Relaxed surfaces of Mo9O26 (P2/c)

Miller indices refer to the conventional cell with roughly a = 14.9 Å, b = 4.1 Å, c = 17.3 Å, beta = 95.2°. A slab's termination, or an adsorbate's site, needn't be the most stable one. Unless it was free, the lattice is the bulk crystal's, which may come from another functional.

A (010) slab with O2H added as an adsorbate (1 H, 36 Mo and 106 O atoms, net moment 1 μB), relaxed in r2SCAN+U with the first 61 atoms held:
143
Lattice="14.6162 0 0 -1.5724 16.9005 0 0 0 22.7965" pbc="T T F"
O 6.456 1.124 5.895
O 10.818 5.591 5.944
O 7.274 7.449 5.852
O 13.057 0.687 6.03
O 3.021 2.804 5.962
O 8.633 10.687 5.99
O 3.596 14.686 5.992
O 0.758 7.827 6.097
O -1.13 12.709 6.127
Mo 7.29 7.227 7.503
Mo 6.474 1.309 7.553
Mo 2.92 2.664 7.618
Mo 10.76 5.768 7.585
Mo 12.894 0.76 7.672
O 6.049 5.798 7.688
Mo 0.979 7.696 7.73
Mo 8.742 10.781 7.651
Mo 3.515 14.621 7.653
O 2.497 0.884 7.84
O 10.967 1.373 7.847
O 7.75 2.687 7.753
O 8.878 6.451 7.814
O 2.911 7.066 7.82
O 11.357 7.631 7.817
Mo -1.169 12.628 7.779
O 4.903 2.085 7.913
O 9.191 12.569 7.923
O 13.484 2.603 8.02
O 1.31 3.369 7.978
O 0.444 5.818 8.006
O 1.731 9.559 8.028
O 10.281 9.983 8.018
O 12.742 10.778 7.985
O 3.042 12.866 7.97
O 1.946 15.448 8.008
O 10.588 15.78 7.953
O 8.395 0.414 8.064
O 10.067 3.921 8.087
O 3.756 4.478 8.09
O 12.551 5.092 8.108
O 5.438 8.076 8.111
O 7.644 9.045 8.078
O 6.82 11.269 8.141
O 5.436 14.138 8.083
O -0.463 14.498 8.136
O 4.586 16.362 8.075
O 4.152 10.542 8.178
O 0.636 11.94 8.243
O 11.648 13.353 8.225
O 8.124 14.882 8.215
O 0.078 0.054 8.25
Mo 9.511 2.267 8.431
Mo 4.319 6.132 8.422
O 13.818 8.367 8.39
Mo 14.136 4.287 8.477
Mo 12.172 9.121 8.528
Mo 10.075 14.167 8.547
Mo 0.107 16.155 8.541
Mo 5.748 9.889 8.643
Mo 2.236 11.181 8.579
Mo 6.516 15.512 8.616
O 12.684 0.716 10.047
O 6.579 1.345 10.007
O 3.049 2.645 10.048
O 10.692 5.794 10.023
O 7.268 7.032 9.954
O 9.485 2.187 10.132
O 4.356 6.216 10.123
O 1.178 7.714 10.085
O 13.436 12.606 10.111
O -0.397 4.27 10.181
O 11.858 9.177 10.213
O 8.682 10.683 10.178
O 10.002 14.255 10.246
O 3.528 14.745 10.247
O 0.325 16.201 10.236
O 5.769 9.864 10.344
O 2.337 11.096 10.276
O 6.462 15.555 10.314
Mo 12.907 0.753 11.741
Mo 6.511 1.364 11.708
Mo 2.96 2.737 11.747
Mo 10.796 5.711 11.721
Mo 7.288 7.007 11.656
Mo 0.861 7.771 11.77
Mo -1.102 12.602 11.815
O -0.785 8.526 11.901
Mo 8.72 10.765 11.88
Mo 3.538 14.61 11.95
O 12.944 16.849 11.996
O 4.901 1.996 12.1
O 1.39 3.559 12.065
O 12.394 4.947 12.061
O 8.884 6.352 12.123
O 8.462 0.528 12.227
O 13.497 2.401 12.155
O 7.588 2.744 12.24
O 6.217 5.626 12.158
O 5.391 7.85 12.22
O 7.597 8.818 12.188
O 0.479 11.802 12.215
O 9.291 12.414 12.216
O 2.961 12.951 12.219
O -0.456 14.298 12.241
O 2.423 1.13 12.337
O 11.086 1.446 12.294
O 9.985 4.022 12.325
O 0.287 6.118 12.321
O 2.753 6.905 12.28
O 11.307 7.331 12.27
O 12.588 11.069 12.282
O 11.737 13.517 12.319
O 8.179 14.812 12.347
O 4.649 16.476 12.295
O 3.854 4.324 12.377
O 5.372 14.17 12.397
Mo 14.204 4.268 12.519
O 1.675 9.255 12.492
O 10.123 9.821 12.479
O 4.155 10.437 12.491
O 2.038 15.547 12.488
O 10.559 16.014 12.464
Mo 4.295 6.116 12.65
Mo 12.055 9.196 12.566
O 6.989 11.095 12.613
Mo 0.105 16.148 12.578
Mo 9.511 2.27 12.652
Mo 2.271 11.116 12.73
Mo 10.13 14.235 12.682
Mo 6.592 15.562 12.708
Mo 5.747 9.668 12.799
O 14.169 4.176 14.172
O 12.284 9.067 14.198
O -0.037 16.219 14.231
O 9.443 2.213 14.314
O 4.402 6.21 14.311
O 10.026 14.095 14.337
H 2.262 15.713 14.268
O 5.767 9.443 14.449
O 2.219 11.296 14.371
O 3.695 14.592 14.374
O 6.594 15.693 14.371
O 2.803 15.321 15.007

A (010) slab with O2H added as an adsorbate (1 H, 36 Mo and 106 O atoms, net moment 1 μB), relaxed in r2SCAN+U with the first 61 atoms held:
143
Lattice="14.6162 0 0 -1.5724 16.9005 0 0 0 22.7965" pbc="T T F"
O 6.456 1.124 5.895
O 10.818 5.591 5.944
O 7.274 7.449 5.852
O 13.057 0.687 6.03
O 3.021 2.804 5.962
O 8.633 10.687 5.99
O 3.596 14.686 5.992
O 0.758 7.827 6.097
O -1.13 12.709 6.127
Mo 7.29 7.227 7.503
Mo 6.474 1.309 7.553
Mo 2.92 2.664 7.618
Mo 10.76 5.768 7.585
Mo 12.894 0.76 7.672
O 6.049 5.798 7.688
Mo 0.979 7.696 7.73
Mo 8.742 10.781 7.651
Mo 3.515 14.621 7.653
O 2.497 0.884 7.84
O 10.967 1.373 7.847
O 7.75 2.687 7.753
O 8.878 6.451 7.814
O 2.911 7.066 7.82
O 11.357 7.631 7.817
Mo -1.169 12.628 7.779
O 4.903 2.085 7.913
O 9.191 12.569 7.923
O 13.484 2.603 8.02
O 1.31 3.369 7.978
O 0.444 5.818 8.006
O 1.731 9.559 8.028
O 10.281 9.983 8.018
O 12.742 10.778 7.985
O 3.042 12.866 7.97
O 1.946 15.448 8.008
O 10.588 15.78 7.953
O 8.395 0.414 8.064
O 10.067 3.921 8.087
O 3.756 4.478 8.09
O 12.551 5.092 8.108
O 5.438 8.076 8.111
O 7.644 9.045 8.078
O 6.82 11.269 8.141
O 5.436 14.138 8.083
O -0.463 14.498 8.136
O 4.586 16.362 8.075
O 4.152 10.542 8.178
O 0.636 11.94 8.243
O 11.648 13.353 8.225
O 8.124 14.882 8.215
O 0.078 0.054 8.25
Mo 9.511 2.267 8.431
Mo 4.319 6.132 8.422
O 13.818 8.367 8.39
Mo 14.136 4.287 8.477
Mo 12.172 9.121 8.528
Mo 10.075 14.167 8.547
Mo 0.107 16.155 8.541
Mo 5.748 9.889 8.643
Mo 2.236 11.181 8.579
Mo 6.516 15.512 8.616
O 12.687 0.708 10.048
O 6.585 1.345 10.001
O 3.052 2.646 10.046
O 10.694 5.794 10.023
O 7.268 7.031 9.953
O 9.487 2.188 10.132
O 4.356 6.215 10.123
O 1.178 7.709 10.083
O 13.441 12.61 10.112
O -0.394 4.269 10.18
O 11.857 9.175 10.213
O 8.682 10.682 10.178
O 10.003 14.255 10.246
O 0.325 16.198 10.237
O 5.769 9.864 10.344
O 2.339 11.099 10.277
O 3.524 14.742 10.257
O 6.464 15.553 10.314
Mo 12.911 0.75 11.741
Mo 6.517 1.365 11.703
Mo 2.963 2.733 11.745
Mo 10.798 5.709 11.72
Mo 7.29 7.006 11.655
Mo 0.862 7.768 11.768
Mo -1.099 12.598 11.816
O -0.783 8.523 11.9
Mo 8.722 10.765 11.88
Mo 3.543 14.608 11.96
O 12.947 16.845 12
O 4.905 1.996 12.094
O 13.502 2.398 12.148
O 1.394 3.555 12.065
O 12.398 4.947 12.057
O 8.885 6.351 12.121
O 8.469 0.527 12.223
O 7.593 2.743 12.237
O 6.219 5.625 12.157
O 5.392 7.849 12.219
O 7.598 8.816 12.187
O 0.484 11.8 12.213
O 9.295 12.413 12.214
O 2.968 12.951 12.242
O -0.45 14.296 12.25
O 2.429 1.124 12.331
O 11.091 1.446 12.294
O 9.989 4.024 12.326
O 0.29 6.116 12.321
O 2.754 6.902 12.278
O 11.308 7.33 12.273
O 12.592 11.069 12.28
O 11.742 13.518 12.316
O 8.183 14.811 12.349
O 4.656 16.477 12.288
O 3.856 4.322 12.377
O 5.378 14.171 12.395
Mo 14.206 4.265 12.517
O 1.676 9.252 12.486
O 10.125 9.82 12.479
O 4.156 10.436 12.492
O 2.045 15.547 12.507
O 10.561 16.013 12.466
Mo 4.297 6.113 12.648
Mo 12.057 9.193 12.566
O 6.991 11.094 12.614
Mo 0.108 16.141 12.582
Mo 9.516 2.27 12.652
Mo 2.272 11.111 12.734
Mo 10.135 14.232 12.682
Mo 6.599 15.564 12.706
Mo 5.749 9.666 12.798
O 14.17 4.171 14.169
O 12.286 9.067 14.198
H 2.299 15.772 14.248
O -0.041 16.223 14.233
O 9.445 2.211 14.313
O 4.404 6.21 14.309
O 10.032 14.089 14.337
O 5.768 9.44 14.448
O 2.216 11.274 14.376
O 3.739 14.668 14.373
O 6.593 15.698 14.368
O 2.867 15.428 14.993

A (010) slab (36 Mo and 104 O atoms), relaxed in r2SCAN+U with the first 61 atoms held:
140
Lattice="14.6162 0 0 -1.5724 16.9005 0 0 0 22.7965" pbc="T T F"
O 6.456 1.124 5.895
O 10.818 5.591 5.944
O 7.274 7.449 5.852
O 13.057 0.687 6.03
O 3.021 2.804 5.962
O 8.633 10.687 5.99
O 3.596 14.686 5.992
O 0.758 7.827 6.097
O -1.13 12.709 6.127
Mo 7.29 7.227 7.503
Mo 6.474 1.309 7.553
Mo 2.92 2.664 7.618
Mo 10.76 5.768 7.585
Mo 12.894 0.76 7.672
O 6.049 5.798 7.688
Mo 0.979 7.696 7.73
Mo 8.742 10.781 7.651
Mo 3.515 14.621 7.653
O 2.497 0.884 7.84
O 10.967 1.373 7.847
O 7.75 2.687 7.753
O 8.878 6.451 7.814
O 2.911 7.066 7.82
O 11.357 7.631 7.817
Mo -1.169 12.628 7.779
O 4.903 2.085 7.913
O 9.191 12.569 7.923
O 13.484 2.603 8.02
O 1.31 3.369 7.978
O 0.444 5.818 8.006
O 1.731 9.559 8.028
O 10.281 9.983 8.018
O 12.742 10.778 7.985
O 3.042 12.866 7.97
O 1.946 15.448 8.008
O 10.588 15.78 7.953
O 8.395 0.414 8.064
O 10.067 3.921 8.087
O 3.756 4.478 8.09
O 12.551 5.092 8.108
O 5.438 8.076 8.111
O 7.644 9.045 8.078
O 6.82 11.269 8.141
O 5.436 14.138 8.083
O -0.463 14.498 8.136
O 4.586 16.362 8.075
O 4.152 10.542 8.178
O 0.636 11.94 8.243
O 11.648 13.353 8.225
O 8.124 14.882 8.215
O 0.078 0.054 8.25
Mo 9.511 2.267 8.431
Mo 4.319 6.132 8.422
O 13.818 8.367 8.39
Mo 14.136 4.287 8.477
Mo 12.172 9.121 8.528
Mo 10.075 14.167 8.547
Mo 0.107 16.155 8.541
Mo 5.748 9.889 8.643
Mo 2.236 11.181 8.579
Mo 6.516 15.512 8.616
O 6.591 1.371 9.981
O 10.694 5.804 10.022
O 7.269 7.035 9.954
O 12.722 0.7 10.061
O 9.49 2.187 10.133
O 3.045 2.644 10.052
O 4.357 6.217 10.123
O 1.179 7.718 10.085
O 13.437 12.633 10.117
O -0.391 4.267 10.18
O 11.86 9.178 10.214
O 8.682 10.682 10.175
O 9.993 14.258 10.247
O 3.551 14.712 10.167
O 0.318 16.197 10.236
O 5.771 9.865 10.344
O 2.343 11.1 10.277
O 6.452 15.529 10.317
Mo 6.524 1.389 11.682
Mo 10.803 5.72 11.72
Mo 7.292 7.012 11.656
Mo 12.934 0.744 11.756
Mo 2.964 2.733 11.751
Mo 0.868 7.778 11.771
Mo -1.095 12.613 11.821
O -0.778 8.533 11.909
Mo 8.72 10.768 11.876
Mo 3.529 14.633 11.868
O 12.963 16.845 12.048
O 4.916 2.019 12.082
O 1.392 3.547 12.076
O 12.404 4.959 12.051
O 8.888 6.359 12.122
O 8.456 0.539 12.223
O 13.504 2.401 12.16
O 7.604 2.762 12.218
O 6.22 5.631 12.159
O 5.395 7.855 12.22
O 7.601 8.825 12.188
O 0.488 11.807 12.196
O 9.284 12.423 12.206
O 2.973 12.978 12.213
O 4.646 16.487 12.235
O 2.452 1.12 12.345
O 11.095 1.453 12.29
O 9.998 4.034 12.328
O 0.297 6.122 12.316
O 2.758 6.916 12.281
O 11.31 7.341 12.273
O 12.595 11.082 12.289
O 11.731 13.531 12.318
O -0.442 14.297 12.278
O 3.85 4.331 12.374
O 8.137 14.815 12.387
Mo 14.208 4.272 12.519
O 1.684 9.268 12.481
O 10.128 9.834 12.478
O 4.163 10.45 12.483
O 5.29 14.215 12.545
O 2.075 15.528 12.453
O 10.542 16.017 12.457
Mo 9.526 2.279 12.645
Mo 4.298 6.119 12.648
Mo 12.061 9.205 12.568
O 6.991 11.102 12.612
Mo 0.147 16.14 12.626
Mo 2.28 11.131 12.714
Mo 10.121 14.235 12.679
Mo 6.567 15.593 12.746
Mo 5.75 9.673 12.796
O 14.166 4.189 14.171
O 12.283 9.077 14.201
O 9.445 2.213 14.306
O 4.407 6.213 14.309
O 10.02 14.094 14.335
O -0.016 16.213 14.268
O 5.765 9.451 14.447
O 2.225 11.306 14.356
O 6.584 15.779 14.403
